Relaxed surfaces of YRuTc (Cmcm)

Miller indices refer to the conventional cell with roughly a = 5.0 Å, b = 9.4 Å, c = 9.1 Å. A slab's termination, or an adsorbate's site, needn't be the most stable one. Unless it was free, the lattice is the bulk crystal's, which may come from another functional.

A (001) slab (16 Ru, 16 Tc and 16 Y atoms), relaxed in r2SCAN:
48
Lattice="5.3333 0 0 0.6474 8.8321 0 0 0 33.6024" pbc="T T F"
Ru 0.667 8.818 8.11
Y 2.693 1.483 8.247
Y 5.725 5.759 8.354
Tc 5.353 1.612 9.874
Ru 1.538 3.62 9.948
Tc 1.981 7.974 9.927
Ru 4.466 8.008 9.927
Tc 4.164 3.672 9.961
Tc 3.059 5.831 10.001
Y 2.771 1.472 11.609
Y 0.443 5.877 11.648
Ru 5.971 8.816 12.164
Ru 3.008 4.425 12.281
Y 5.517 2.92 12.827
Y 3.173 7.341 12.845
Ru 1.449 0.774 14.485
Tc 4.052 0.756 14.485
Tc 2.895 2.924 14.512
Tc 1.702 5.175 14.532
Ru 4.442 5.18 14.538
Tc 0.557 7.348 14.504
Y 5.52 2.923 16.201
Y 3.18 7.352 16.196
Ru 2.992 4.419 16.821
Ru 5.979 8.829 16.781
Y 2.804 1.493 17.401
Y 0.458 5.896 17.406
Tc 5.429 1.492 19.09
Ru 1.541 3.642 19.117
Tc 4.272 3.66 19.117
Tc 3.081 5.9 19.098
Tc 1.935 8.073 19.07
Ru 4.529 8.068 19.064
Y 2.806 1.496 20.776
Y 0.464 5.908 20.758
Ru 5.963 8.823 21.322
Ru 3 4.432 21.438
Y 0.219 2.944 21.993
Y 3.195 7.372 21.954
Tc 4.159 0.744 23.642
Tc 0.579 7.417 23.601
Ru 1.452 0.796 23.654
Tc 2.971 2.805 23.728
Ru 4.505 5.24 23.676
Tc 1.657 5.274 23.676
Y 3.246 7.489 25.249
Y 0.297 2.933 25.355
Ru 2.97 4.43 25.492

A (001) slab (8 Ru, 8 Tc and 8 Y atoms), relaxed in r2SCAN with the first 12 atoms held:
24
Lattice="4.9991 0 0 2.4995 4.7113 0 0 0 33.0009" pbc="T T F"
Ru 0 0 12.226
Y 2.5 1.546 12.827
Ru 4.999 1.658 14.513
Tc 3.769 3.95 14.513
Tc 6.229 3.95 14.513
Y 2.5 1.546 16.2
Ru 0 0 16.801
Y 4.999 3.165 17.403
Tc 1.27 0.761 19.089
Tc 3.73 0.761 19.089
Ru 2.5 3.054 19.089
Y 4.999 3.165 20.775
Ru 4.999 0.036 8.055
Y 4.999 3.071 8.25
Tc 1.335 0.75 9.958
Tc 3.664 0.75 9.958
Ru 2.5 2.997 9.968
Y 4.999 3.141 11.629
Ru 2.5 4.688 21.347
Y 2.5 1.559 21.974
Ru 4.999 1.695 23.683
Tc 3.736 4.016 23.67
Tc 6.262 4.016 23.67
Y 2.5 1.681 25.238

A (010) slab (12 Ru, 12 Tc and 12 Y atoms), relaxed in r2SCAN:
36
Lattice="4.9991 0 0 0 9.1512 0 0 0 28.0378" pbc="T T F"
Y 2.5 5.074 7.659
Y 2.5 8.653 7.659
Ru 0 6.863 7.871
Tc 1.364 2.288 8.678
Tc 3.635 2.288 8.678
Ru 0 4.577 9.17
Ru 0 9.15 9.17
Tc 1.333 6.863 10.034
Tc 3.666 6.863 10.034
Y 2.5 0.576 10.868
Y 2.5 4 10.868
Ru 0 2.288 10.967
Ru 2.5 6.863 12.386
Y 0 5.184 12.452
Y 0 8.543 12.452
Tc 1.207 2.288 13.268
Tc 3.792 2.288 13.268
Ru 2.5 0 14.019
Ru 2.5 4.576 14.019
Tc 1.207 6.863 14.77
Tc 3.792 6.863 14.77
Y 0 0.609 15.586
Y 0 3.967 15.586
Ru 2.5 2.288 15.652
Ru 0 6.863 17.071
Y 2.5 5.151 17.169
Y 2.5 8.575 17.169
Tc 1.333 2.288 18.004
Tc 3.666 2.288 18.004
Ru 0 0.002 18.868
Ru 0 4.574 18.868
Tc 1.364 6.863 19.36
Tc 3.635 6.863 19.36
Ru 0 2.288 20.166
Y 2.5 0.499 20.379
Y 2.5 4.077 20.379

A (110) slab (12 Ru, 12 Tc and 12 Y atoms), relaxed in r2SCAN:
36
Lattice="5.3333 0 0 0 9.1512 0 0 0 27.0992" pbc="T T F"
Y 0.384 5.011 7.503
Y 0.384 8.716 7.503
Tc 2.999 6.863 7.886
Ru 1.331 2.288 8.439
Tc 4.195 2.288 8.501
Ru 3.088 4.588 8.91
Ru 3.088 9.139 8.91
Ru 4.53 6.863 9.812
Tc 1.62 6.863 9.861
Y 0.452 0.6 10.598
Tc 3.055 2.288 10.625
Y 0.452 3.976 10.598
Y 3.163 5.183 12.029
Y 3.163 8.544 12.029
Tc 0.537 6.863 12.126
Tc 1.934 2.288 12.799
Ru 4.503 2.288 12.785
Ru 0.647 0 13.55
Ru 0.647 4.576 13.55
Ru 2.125 6.863 14.314
Tc 4.694 6.863 14.3
Tc 0.757 2.288 14.974
Y 3.465 0.608 15.07
Y 3.465 3.968 15.07
Y 0.843 5.175 16.502
Tc 3.573 6.863 16.474
Y 0.843 8.551 16.502
Tc 5.008 2.288 17.238
Ru 2.098 2.288 17.288
Ru 3.541 0.012 18.189
Ru 3.541 4.563 18.189
Tc 2.433 6.863 18.598
Ru 5.298 6.863 18.661
Tc 3.629 2.288 19.213
Y 0.911 0.435 19.596
Y 0.911 4.14 19.596

A (011) slab (16 Ru, 16 Tc and 16 Y atoms), relaxed in r2SCAN:
48
Lattice="4.9991 0 0 0 13.135 0 0 0 28.1641" pbc="T T F"
Y 0 12.475 7.777
Tc 1.243 2.162 8.157
Tc 3.756 2.162 8.157
Y 2.5 4.998 8.382
Ru 0 9.435 8.924
Ru 2.5 0.182 9.257
Ru 0 6.735 9.325
Ru 0 3.857 9.631
Y 2.5 8.287 9.645
Tc 1.304 11.125 10.234
Tc 3.695 11.125 10.234
Y 0 0.822 10.739
Y 2.5 2.853 10.971
Tc 1.288 5.671 11.269
Tc 3.711 5.671 11.269
Y 0 8.58 11.752
Ru 2.5 12.896 12.01
Ru 0 3.578 12.462
Ru 2.5 10.119 12.468
Ru 2.5 7.316 12.88
Y 0 11.646 13.076
Tc 1.28 1.449 13.592
Tc 3.72 1.449 13.592
Y 2.5 4.279 13.974
Y 0 6.244 14.19
Tc 1.22 9.074 14.572
Tc 3.779 9.074 14.572
Y 2.5 12.012 15.088
Ru 0 3.207 15.284
Ru 0 0.404 15.696
Ru 2.5 6.945 15.702
Ru 0 10.762 16.154
Y 2.5 1.943 16.412
Tc 1.212 4.852 16.895
Tc 3.787 4.852 16.895
Y 0 7.669 17.193
Y 2.5 9.701 17.425
Tc 1.195 12.533 17.93
Tc 3.804 12.533 17.93
Y 0 2.236 18.519
Ru 2.5 6.666 18.533
Ru 2.5 3.787 18.839
Ru 0 10.341 18.907
Ru 2.5 1.088 19.24
Y 0 5.524 19.782
Tc 1.257 8.361 20.007
Tc 3.742 8.361 20.007
Y 2.5 11.182 20.387

A (021) slab (24 Ru, 24 Tc and 24 Y atoms), relaxed in r2SCAN:
72
Lattice="9.9982 0 0 2.4995 10.2928 0 0 0 27.8663" pbc="T T F"
Ru 2.558 9.957 7.918
Y 4.986 5.972 8.13
Y 10.02 5.887 8.152
Ru 9.985 2.261 8.295
Ru 5.014 2.976 8.394
Y 2.562 1.236 8.602
Y 7.437 1.179 8.606
Tc 11.168 8.542 9.313
Tc 6.351 8.469 9.374
Tc 8.835 8.52 9.388
Tc 3.967 8.612 9.358
Ru 2.518 6.311 9.748
Ru 7.48 6.224 9.802
Tc 1.215 3.793 10.005
Tc 8.788 3.774 10.012
Tc 6.42 3.842 10.101
Tc 3.578 3.879 10.067
Y 9.995 0.835 10.697
Y 4.984 0.887 10.721
Y 10.013 6.325 11.401
Y 5.005 6.356 11.415
Ru 5.014 9.607 11.407
Ru 9.965 9.597 11.394
Ru 2.525 2.13 11.828
Ru 7.449 2.118 11.835
Ru 2.518 4.918 12.248
Ru 7.52 4.919 12.307
Y 2.494 8.181 12.28
Y 7.498 8.188 12.301
Y 4.988 3.394 12.922
Y 10.011 3.361 12.885
Tc 1.258 0.456 13.534
Tc 6.301 0.477 13.514
Tc 3.781 0.493 13.564
Tc 8.844 0.466 13.574
Ru 5.005 8.382 13.937
Ru 9.992 8.381 13.929
Tc 3.653 6.003 14.292
Tc 8.717 5.977 14.302
Tc 11.24 6.013 14.333
Tc 6.197 5.993 14.353
Y 7.51 3.076 14.944
Y 2.487 3.109 14.981
Ru 4.978 1.55 15.559
Ru 9.98 1.551 15.618
Y 2.506 8.581 15.586
Y 7.499 8.574 15.565
Ru 9.973 4.339 16.039
Ru 5.049 4.352 16.032
Y 2.485 0.145 16.466
Y 7.493 0.114 16.452
Ru 5.032 7.165 16.472
Ru 9.983 7.155 16.46
Y 7.513 5.582 17.145
Y 2.503 5.634 17.169
Tc 6.078 2.628 17.765
Tc 8.92 2.591 17.8
Tc 1.285 2.677 17.861
Tc 3.71 2.695 17.854
Ru 5.018 0.245 18.065
Ru 9.98 0.158 18.119
Tc 6.163 8.242 18.478
Tc 11.03 8.15 18.508
Tc 8.646 8.293 18.493
Tc 3.829 8.221 18.554
Y 9.935 5.233 19.264
Y 5.06 5.29 19.261
Ru 7.484 3.493 19.472
Ru 2.513 4.209 19.571
Y 7.511 0.498 19.736
Y 2.477 0.583 19.715
Ru 2.441 6.805 19.948

A (112) slab (16 Ru, 16 Tc and 16 Y atoms), relaxed in r2SCAN:
48
Lattice="5.3333 0 0 -0.6474 12.7181 0 0 0 27.803" pbc="T T F"
Y 0.054 4.21 7.719
Tc 1.836 1.542 8.295
Ru 4.357 1.524 8.308
Y 2.626 11.52 8.35
Tc 0.064 7.205 8.861
Ru -0.038 9.933 9.223
Ru 2.928 3.614 9.259
Tc 0.631 0.013 9.541
Y 2.783 8.455 9.696
Tc 4.148 5.733 10.114
Ru 1.558 5.77 10.092
Y 0.429 2.982 10.684
Y 3.197 1.044 10.924
Ru 1.497 11.019 11.219
Tc 4.152 11.03 11.177
Y 0.179 8.284 11.642
Tc 3.042 4.112 11.898
Ru 0.64 0.45 12.343
Ru 2.956 6.813 12.291
Tc 2.901 9.549 12.74
Y 0.443 5.371 12.944
Tc 1.877 2.62 13.425
Ru 4.538 2.641 13.394
Y 2.803 12.564 13.828
Y 0.188 10.708 13.975
Tc 1.761 7.934 14.378
Ru 4.433 7.913 14.409
Y 3.194 5.183 14.859
Tc 0.736 1.004 15.063
Ru 0.681 3.741 15.512
Ru 2.998 10.104 15.46
Tc 0.596 6.441 15.905
Y 3.459 2.27 16.161
Tc 4.172 12.242 16.626
Ru 1.494 12.252 16.584
Y 0.44 9.51 16.88
Y 3.209 7.572 17.119
Ru 2.08 4.784 17.711
Tc 4.823 4.821 17.689
Y 0.855 2.098 18.107
Tc 3.006 10.541 18.262
Ru 0.71 6.94 18.544
Ru 3.675 0.62 18.58
Tc 3.574 3.349 18.942
Tc 1.801 9.011 19.508
Ru 4.614 9.03 19.495
Y 0.364 11.752 19.453
Y 3.584 6.343 20.084

A (100) slab (20 Ru, 20 Tc and 20 Y atoms), relaxed in r2SCAN:
60
Lattice="9.1512 0 0 0 9.4226 0 0 0 27.8372" pbc="T T F"
Tc 2.288 4.44 7.893
Tc 6.863 4.983 7.893
Y 0.498 1.778 8.725
Y 4.077 1.778 8.725
Y 5.074 7.644 8.725
Y 8.653 7.644 8.725
Ru 0 4.711 8.832
Ru 4.576 4.711 8.832
Ru 6.863 2.899 9.129
Ru 2.288 6.524 9.129
Tc 6.863 0.734 10.181
Tc 2.288 3.852 10.207
Tc 6.863 5.571 10.207
Tc 2.288 8.689 10.181
Ru 0 0 11.173
Ru 4.576 0 11.173
Ru 2.288 1.65 11.272
Ru 6.863 7.773 11.272
Y 5.184 3.181 11.446
Y 8.543 3.181 11.446
Y 0.608 6.241 11.446
Y 3.967 6.241 11.446
Tc 6.863 0.759 12.718
Tc 2.288 3.901 12.715
Tc 6.863 5.522 12.715
Tc 2.288 8.664 12.718
Y 0.615 1.501 13.919
Y 3.961 1.501 13.919
Ru 6.863 3.057 13.919
Ru 0 4.711 13.919
Ru 4.576 4.711 13.919
Ru 2.288 6.366 13.919
Y 5.19 7.922 13.919
Y 8.536 7.922 13.919
Tc 6.863 0.759 15.119
Tc 2.288 3.901 15.122
Tc 6.863 5.522 15.122
Tc 2.288 8.664 15.119
Y 5.184 3.181 16.391
Y 8.543 3.181 16.391
Y 0.608 6.241 16.391
Y 3.967 6.241 16.391
Ru 2.288 1.65 16.565
Ru 6.863 7.773 16.565
Ru 0 0 16.664
Ru 4.576 0 16.664
Tc 2.288 3.852 17.63
Tc 6.863 5.571 17.63
Tc 6.863 0.734 17.657
Tc 2.288 8.689 17.657
Ru 6.863 2.899 18.708
Ru 2.288 6.524 18.708
Ru 0 4.711 19.005
Ru 4.576 4.711 19.005
Y 0.498 1.778 19.112
Y 4.077 1.778 19.112
Y 5.074 7.644 19.112
Y 8.653 7.644 19.112
Tc 2.288 4.44 19.944
Tc 6.863 4.983 19.944
